Relaxed point defects in NiSi (Pnma)

Each is one defect in a periodic cell, named by the atoms that it adds and removes. Nearby atoms may have rearranged, and its site needn't be the most stable one. Unless it was free, the lattice is the bulk crystal's, which may come from another functional.

One interstitial C atom (CNi8Si8), relaxed in r2SCAN with the lattice free:
17
Lattice="11.126 -0.1159 -0.2902 16.6528 3.0035 -0.4302 16.5329 -0.1649 5.2315" pbc="T T T"
Si 23.876 2.23 -0.23
Si 18.479 2.071 -0.141
Ni 11.53 0.487 0.597
Ni 16.55 0.795 0.687
C 9.716 0.86 1.172
Ni 13.896 0.758 1.375
Ni 19.002 0.569 1.474
Si 26.591 2.262 1.699
Si 20.96 2.29 1.874
Si 23.237 0.66 2.549
Si 17.403 0.702 2.965
Ni 30.375 2.25 3.195
Ni 24.926 2.055 3.338
Ni 33.14 1.923 3.632
Ni 27.579 2.382 3.793
Si 26.131 0.586 4.533
Si 20.233 0.679 4.717
